Relaxed structures from a DFT study of Al in place of Hf paired with a vacancy of O at the 180° domain wall on (110) in polar orthorhombic (Pca21) HfO2

They can include metastable forms and reference structures, such as a clean host or a free molecule. Learned potentials proposed many of the starting structures, and made any amorphous part.

The defect with the wall at one place (AlHf71O143, charge +1), relaxed in r2SCAN+rVV10:
215
Lattice="10.0866 0 0 5.0433 7.2485 0 -0.0003 -2.2164 32.4521" pbc="T T T"
O 2.249 2.002 0.064
O 7.291 2.002 0.064
Hf 7.679 3.914 0.714
Hf 12.723 3.915 0.714
Hf 2.43 0.135 0.833
Hf 7.473 0.135 0.834
O 4.593 2.908 1.027
O 9.636 2.908 1.027
O 6.322 5.586 1.017
O 11.365 5.586 1.017
O 8.84 5.636 1.11
O 13.884 5.636 1.11
O 3.757 0.582 2.441
O 8.801 0.582 2.441
O 7 3.28 2.522
O 12.044 3.28 2.522
O 1.241 0.607 2.622
O 6.284 0.607 2.623
Hf 5.045 6.069 2.739
Hf 10.088 6.069 2.74
Hf 5.071 2.309 2.893
Hf 10.114 2.309 2.893
O 4.432 4.245 3.419
O 9.475 4.244 3.419
O 6.925 5.741 3.773
O 11.969 5.741 3.773
Hf 2.538 0.457 4.305
Hf 7.581 0.456 4.306
Hf 7.595 3.951 4.436
Hf 12.639 3.951 4.436
O 3.803 2.117 4.622
O 8.846 2.117 4.622
O 9.418 6.659 4.649
O 14.461 6.659 4.649
O 6.325 2.243 4.708
O 11.368 2.243 4.707
O 1.854 -0.112 6.134
O 6.898 -0.113 6.135
O 3.796 4.308 6.115
O 8.839 4.309 6.114
O 6.318 4.42 6.218
O 11.361 4.42 6.218
Hf 5.056 2.596 6.362
Hf 10.1 2.596 6.36
Hf 5.056 6.094 6.483
Hf 10.099 6.094 6.485
O 4.378 0.789 7.011
O 9.421 0.789 7.012
O 6.891 2.289 7.435
O 11.936 2.29 7.433
Hf 7.574 4.237 7.933
Hf 12.618 4.237 7.933
Hf 2.535 0.49 8.051
Hf 7.577 0.491 8.053
O 8.839 5.909 8.216
O 13.882 5.909 8.216
O 4.365 3.185 8.297
O 9.409 3.187 8.293
O 6.315 6.03 8.325
O 11.358 6.032 8.328
O 3.782 0.835 9.736
O 8.821 0.838 9.736
O 1.258 0.957 9.838
O 6.302 0.958 9.849
O 6.885 3.68 9.774
O 11.931 3.682 9.774
Hf 5.046 6.379 9.97
Hf 10.093 6.378 9.977
Hf 5.048 2.638 10.117
Hf 10.089 2.635 10.111
O 4.362 4.584 10.64
O 9.404 4.583 10.636
O 6.866 6.079 11.073
O 11.917 6.077 11.069
Hf 2.525 0.785 11.536
Hf 7.56 0.779 11.549
Hf 7.57 4.279 11.686
Hf 12.616 4.273 11.686
O 8.83 2.445 11.841
O 4.351 -0.279 11.923
O 9.386 -0.275 11.91
O 3.79 2.445 11.852
O 6.308 2.57 11.972
O 11.348 2.569 11.956
O 1.845 0.241 13.386
O 6.881 0.211 13.406
O 8.816 4.611 13.369
O 13.887 4.601 13.378
O 6.311 4.749 13.478
O 11.357 4.744 13.468
Hf 5.06 2.924 13.634
Hf 10.081 2.926 13.602
Hf 5.049 -0.86 13.715
Hf 10.098 -0.82 13.698
O 4.41 1.119 14.287
O 9.421 1.129 14.269
O 6.909 2.632 14.683
O 11.935 2.634 14.675
Hf 7.51 4.55 15.213
Hf 12.656 4.549 15.186
Hf 2.56 0.82 15.252
Hf 7.544 0.794 15.283
O 3.759 -1.021 15.401
O 8.837 -1 15.411
O 1.269 -0.913 15.548
O 6.297 -0.953 15.637
O 9.364 3.529 15.57
O 4.412 3.51 15.65
O 11.378 1.227 16.898
O 6.293 1.281 16.941
O 8.858 1.193 17.002
O 12.04 4.023 17.033
Hf 10.103 -0.442 17.114
O 3.832 1.238 17.065
Al 5.15 2.746 17.139
O 6.603 4.106 17.113
Hf 4.919 -0.562 17.179
Hf 10.215 2.943 17.296
O 9.709 4.803 17.942
O 8.391 -1.047 18.131
O 2.881 -0.857 18.071
Hf 2.527 1.039 18.721
Hf 7.587 1.035 18.735
O 4.113 3.127 18.725
Hf 7.736 4.481 18.869
Hf 12.72 4.516 18.932
O 5.813 -0.155 19.011
O 10.731 -0.003 19.024
O 8.963 2.715 18.998
O 11.499 2.743 19.161
O 6.534 2.679 19.273
O 6.397 4.963 20.407
O 8.271 0.409 20.529
O 3.342 0.51 20.469
O 11.444 4.91 20.508
O 8.926 4.983 20.648
Hf 5.17 3.181 20.73
O 13.979 4.977 20.658
Hf 10.182 3.168 20.796
Hf 5.149 -0.578 20.923
Hf 10.156 -0.578 20.907
O 5.77 1.339 21.436
O 10.841 1.344 21.4
O 3.265 2.851 21.721
O 8.333 2.845 21.797
Hf 7.652 4.812 22.343
Hf 12.707 4.804 22.355
Hf 2.614 1.071 22.459
Hf 7.642 1.061 22.47
O 1.359 -0.764 22.597
O 6.398 -0.781 22.635
O 5.826 3.764 22.634
O 3.869 -0.631 22.696
O 8.919 -0.638 22.719
O 10.874 3.743 22.678
O 6.393 1.416 24.125
O 11.443 1.411 24.114
O 13.397 4.237 24.145
O 8.353 4.259 24.141
O 3.87 1.537 24.209
O 8.913 1.531 24.232
Hf 5.129 -0.3 24.392
Hf 10.178 -0.295 24.39
Hf 5.147 3.2 24.508
Hf 10.181 3.195 24.525
O 5.827 5.146 24.99
O 10.863 5.146 25.011
O 3.288 -0.597 25.425
O 8.334 -0.605 25.43
Hf 2.617 1.344 25.957
Hf 7.656 1.341 25.964
Hf 7.657 4.844 26.087
Hf 12.7 4.841 26.09
O 6.4 3.022 26.223
O 11.443 3.016 26.23
O 5.811 0.302 26.304
O 10.86 0.303 26.305
O 3.883 3.129 26.32
O 8.918 3.134 26.327
O 6.387 5.197 27.73
O 11.432 5.197 27.733
O 3.296 0.781 27.791
O 8.34 0.779 27.793
O 8.909 5.324 27.819
O 13.954 5.321 27.819
Hf 5.118 3.486 28.011
Hf 10.161 3.487 28.015
Hf 5.132 -0.266 28.141
Hf 10.176 -0.266 28.139
O 5.791 1.697 28.665
O 10.831 1.697 28.668
O 8.28 3.194 29.02
O 13.323 3.194 29.017
Hf 7.643 5.129 29.554
Hf 12.687 5.13 29.554
Hf 2.627 1.369 29.707
Hf 7.671 1.369 29.708
O 1.389 -0.416 29.817
O 6.432 -0.416 29.818
O 5.713 4.159 29.918
O 10.757 4.16 29.919
O 3.915 -0.39 29.999
O 8.959 -0.391 30
O 3.876 1.804 31.329
O 8.92 1.804 31.33
O 6.395 1.854 31.424
O 11.438 1.854 31.424
O 8.123 4.532 31.414
O 13.166 4.531 31.414
Hf 5.242 0.057 31.614
Hf 10.286 0.057 31.613
Hf 5.037 3.524 31.733
Hf 10.08 3.524 31.734
O 0.381 -1.811 32.375
O 5.423 -1.811 32.376

The defect with the wall at one place (AlHf71O143, charge +1), relaxed in r2SCAN+rVV10:
215
Lattice="10.0866 0 0 5.0433 7.2485 0 -0.0003 -2.2164 32.4521" pbc="T T T"
O 2.251 2.001 0.063
O 7.294 2.001 0.063
Hf 7.682 3.913 0.714
Hf 12.726 3.913 0.714
Hf 2.435 0.135 0.834
Hf 7.478 0.135 0.834
O 4.596 2.907 1.028
O 9.639 2.907 1.027
O 6.326 5.586 1.016
O 11.37 5.586 1.016
O 8.844 5.634 1.11
O 13.888 5.635 1.11
O 3.766 0.577 2.441
O 8.809 0.577 2.442
O 7.007 3.276 2.523
O 12.051 3.277 2.523
O 1.249 0.601 2.623
O 6.292 0.601 2.624
Hf 5.052 6.064 2.74
Hf 10.096 6.064 2.74
Hf 5.08 2.304 2.893
Hf 10.123 2.304 2.892
O 4.441 4.239 3.419
O 9.484 4.238 3.419
O 6.935 5.734 3.774
O 11.978 5.734 3.775
Hf 2.549 0.449 4.306
Hf 7.592 0.449 4.308
Hf 7.608 3.944 4.437
Hf 12.651 3.944 4.437
O 3.816 2.109 4.623
O 8.859 2.109 4.623
O 6.337 2.235 4.708
O 11.381 2.235 4.707
O 9.429 6.651 4.651
O 14.472 6.65 4.651
O 1.869 -0.123 6.136
O 6.914 -0.123 6.137
O 3.813 4.297 6.117
O 8.856 4.297 6.115
O 6.335 4.408 6.219
O 11.378 4.408 6.219
Hf 5.073 2.584 6.364
Hf 10.116 2.584 6.361
Hf 5.073 6.083 6.485
Hf 10.117 6.083 6.484
O 4.395 0.777 7.011
O 9.439 0.776 7.013
O 6.91 2.275 7.436
O 11.954 2.277 7.436
Hf 7.593 4.223 7.935
Hf 12.638 4.224 7.934
Hf 2.555 0.476 8.053
Hf 7.599 0.477 8.057
O 8.86 5.895 8.218
O 13.903 5.895 8.22
O 4.388 3.174 8.301
O 9.429 3.172 8.296
O 6.336 6.013 8.326
O 11.381 6.017 8.327
O 3.81 0.823 9.732
O 8.851 0.817 9.739
O 1.286 0.937 9.84
O 6.91 3.657 9.776
O 11.955 3.667 9.777
O 6.329 0.939 9.853
Hf 5.072 6.36 9.978
Hf 10.115 6.36 9.977
Hf 5.074 2.619 10.118
Hf 10.116 2.616 10.111
O 4.388 4.565 10.649
O 9.427 4.559 10.638
O 6.897 6.053 11.065
O 11.941 6.054 11.073
Hf 2.553 0.764 11.537
Hf 7.592 0.756 11.553
Hf 7.597 4.261 11.686
Hf 12.641 4.255 11.688
O 8.858 2.421 11.848
O 4.38 -0.302 11.912
O 9.427 -0.301 11.924
O 3.814 2.435 11.856
O 6.333 2.556 11.981
O 11.373 2.552 11.955
O 1.862 0.215 13.362
O 6.941 0.192 13.399
O 8.837 4.586 13.37
O 13.902 4.606 13.408
O 6.332 4.724 13.513
O 11.376 4.702 13.477
Hf 5.078 2.91 13.636
Hf 10.101 2.893 13.598
Hf 5.09 -0.88 13.709
Hf 10.127 -0.839 13.73
O 4.425 1.086 14.228
O 9.436 1.077 14.286
O 6.896 2.601 14.724
O 11.925 2.598 14.69
Hf 2.622 0.819 15.245
Hf 7.553 4.54 15.228
Hf 12.658 4.514 15.205
Hf 7.588 0.79 15.309
O 8.885 6.183 15.422
O 1.362 -0.873 15.528
O 6.362 -0.918 15.559
O 9.362 3.472 15.55
O 13.962 6.166 15.591
O 4.337 3.41 15.654
O 3.835 1.082 16.936
O 8.862 1.171 16.973
O 11.393 1.29 17.034
O 11.891 4.031 17.032
Hf 10.251 -0.4 17.148
O 6.294 1.296 17.052
O 6.514 4.057 17.075
Hf 5.074 -0.596 17.189
Al 5.113 2.723 17.154
Hf 10.102 2.957 17.338
O 9.342 4.877 17.846
O 6.932 -0.908 18.236
O 1.95 -0.821 18.241
Hf 2.657 1.083 18.748
O 3.939 3.068 18.656
Hf 7.555 1.042 18.768
Hf 7.503 4.489 18.892
O 9.47 -0.198 19.025
O 8.829 2.735 19.009
Hf 12.512 4.526 18.982
O 4.512 0.127 19.129
O 11.374 2.767 19.219
O 6.361 2.689 19.32
O 11.301 4.941 20.544
O 6.288 4.956 20.487
O 2.082 0.448 20.584
O 7.125 0.379 20.623
O 8.808 5.008 20.627
O 13.856 4.998 20.596
Hf 4.963 3.207 20.763
Hf 9.956 3.208 20.835
Hf 10.186 -0.594 20.925
Hf 5.131 -0.569 20.95
O 9.781 1.307 21.48
O 4.761 1.35 21.555
O 12.977 2.926 21.607
O 7.971 2.928 21.746
Hf 7.541 4.841 22.375
Hf 12.593 4.825 22.373
Hf 7.748 1.042 22.485
Hf 2.707 1.073 22.468
O 5.594 3.826 22.634
O 8.906 -0.751 22.654
O 1.335 -0.678 22.725
O 3.851 -0.721 22.661
O 10.658 3.796 22.676
O 6.376 -0.707 22.756
O 6.421 1.493 24.075
O 11.468 1.495 24.073
O 13.273 4.179 24.143
O 8.244 4.21 24.157
O 3.895 1.523 24.253
O 8.943 1.515 24.25
Hf 5.131 -0.271 24.401
Hf 10.184 -0.269 24.392
Hf 5.12 3.214 24.527
Hf 10.159 3.214 24.553
O 5.76 5.151 25.026
O 10.796 5.151 25.05
O 3.248 -0.594 25.405
O 8.294 -0.602 25.394
Hf 2.605 1.362 25.957
Hf 7.645 1.358 25.958
Hf 7.634 4.854 26.087
Hf 12.675 4.854 26.088
O 6.382 3.026 26.249
O 5.804 0.324 26.291
O 10.846 0.323 26.287
O 11.426 3.024 26.262
O 3.863 3.146 26.324
O 8.901 3.138 26.334
O 6.373 5.215 27.736
O 11.42 5.215 27.739
O 3.287 0.787 27.785
O 8.327 0.782 27.783
O 8.898 5.331 27.817
O 13.941 5.332 27.815
Hf 5.108 3.496 28.011
Hf 10.152 3.497 28.018
Hf 5.125 -0.257 28.14
Hf 10.168 -0.257 28.138
O 5.777 1.701 28.668
O 10.817 1.699 28.671
O 8.27 3.2 29.02
O 13.313 3.2 29.017
Hf 7.637 5.135 29.554
Hf 12.683 5.136 29.554
Hf 2.622 1.375 29.706
Hf 7.665 1.375 29.706
O 1.385 -0.41 29.817
O 6.428 -0.41 29.819
O 5.709 4.163 29.918
O 10.754 4.163 29.92
O 3.912 -0.385 29.994
O 8.956 -0.385 29.993
O 3.875 1.805 31.328
O 8.919 1.805 31.329
O 6.394 1.854 31.424
O 11.437 1.855 31.425
O 8.124 4.534 31.413
O 13.168 4.534 31.413
Hf 5.241 0.057 31.613
Hf 10.285 0.058 31.612
Hf 5.037 3.525 31.734
Hf 10.08 3.525 31.735
O 0.382 -1.81 32.375
O 5.425 -1.81 32.376
